Relaxed point defects in Sc3RhO (Cmcm)

Each is one defect in a periodic cell, named by the atoms that it adds and removes. Nearby atoms may have rearranged, and its site needn't be the most stable one. Unless it was free, the lattice is the bulk crystal's, which may come from another functional.

One interstitial O atom (O17Rh16Sc48), relaxed in r2SCAN with the lattice free:
81
Lattice="-6.6085 0 -8.4547 0 0 16.9095 13.217 11.5844 8.4547" pbc="T T T"
O -3.312 0.005 -4.232
Rh -0.008 3.005 -2.119
Sc -1.669 1.507 -0.513
Sc 3.296 7.332 -0.538
O -3.312 0.001 -0.019
O 1.594 5.8 -0.011
Sc -0.039 4.252 0.498
Sc 4.956 10.039 0.5
Sc -3.312 0.6 2.109
Sc -0.028 0.581 2.109
Rh 1.49 2.682 2.109
Rh -1.699 2.788 2.109
O 3.296 5.38 2.109
Sc 1.633 6.475 2.109
Sc 4.96 6.475 2.109
Sc 3.296 4.123 3.672
Sc -0.039 4.252 3.719
Sc 4.956 10.039 3.717
Sc 8.27 10.063 3.71
O -3.312 0.001 4.236
O 1.594 5.8 4.228
O 4.999 5.8 4.228
O 6.595 11.57 4.232
Sc -1.669 1.507 4.73
Sc 6.606 7.31 4.735
Sc 1.626 1.503 4.754
Sc 3.296 7.332 4.756
Rh -0.008 3.005 6.336
Rh 3.296 2.997 6.329
Sc 1.657 5.156 6.313
Sc 4.936 5.156 6.313
Rh 4.944 8.777 6.344
Rh 8.257 8.777 6.328
Sc 6.601 10.937 6.336
Sc 9.905 10.948 6.338
Sc -1.642 1.503 7.918
Sc 1.653 1.507 7.942
Sc 3.296 7.31 7.935
Sc 6.595 7.31 7.937
O -3.312 0.005 8.449
O 1.643 5.786 8.445
O 4.95 5.786 8.445
O 6.606 11.57 8.44
Sc 0.024 4.252 8.953
Sc 3.296 4.27 8.968
Sc 8.245 10.039 8.955
Sc 4.931 10.063 8.962
Sc 0.012 0.581 10.563
Sc -3.312 0.684 10.563
Rh -1.506 2.682 10.563
Rh 1.683 2.788 10.563
Sc 1.651 6.41 10.563
Sc 4.941 6.41 10.563
Rh 3.296 8.581 10.563
Rh 6.55 8.61 10.563
Rh 9.905 8.696 10.563
Sc 0.024 4.252 12.174
Sc 3.296 4.27 12.159
Sc 8.245 10.039 12.172
Sc 4.931 10.063 12.165
O 1.643 5.786 12.682
O 4.95 5.786 12.682
O 6.606 11.57 12.687
Sc -1.642 1.503 13.209
Sc 1.653 1.507 13.185
Sc 3.296 7.31 13.192
Sc 6.595 7.31 13.189
Rh 3.296 2.997 14.798
Sc 1.657 5.156 14.814
Sc 4.936 5.156 14.814
Rh 4.944 8.777 14.783
Rh 8.257 8.777 14.799
Sc 6.601 10.937 14.791
Sc 9.905 10.948 14.789
Sc 1.626 1.503 16.373
Sc 6.606 7.31 16.392
O 4.999 5.8 16.899
O 6.595 11.57 16.895
Sc 8.27 10.063 17.416
Sc 3.296 4.123 17.454
Rh 6.651 8.61 19.018
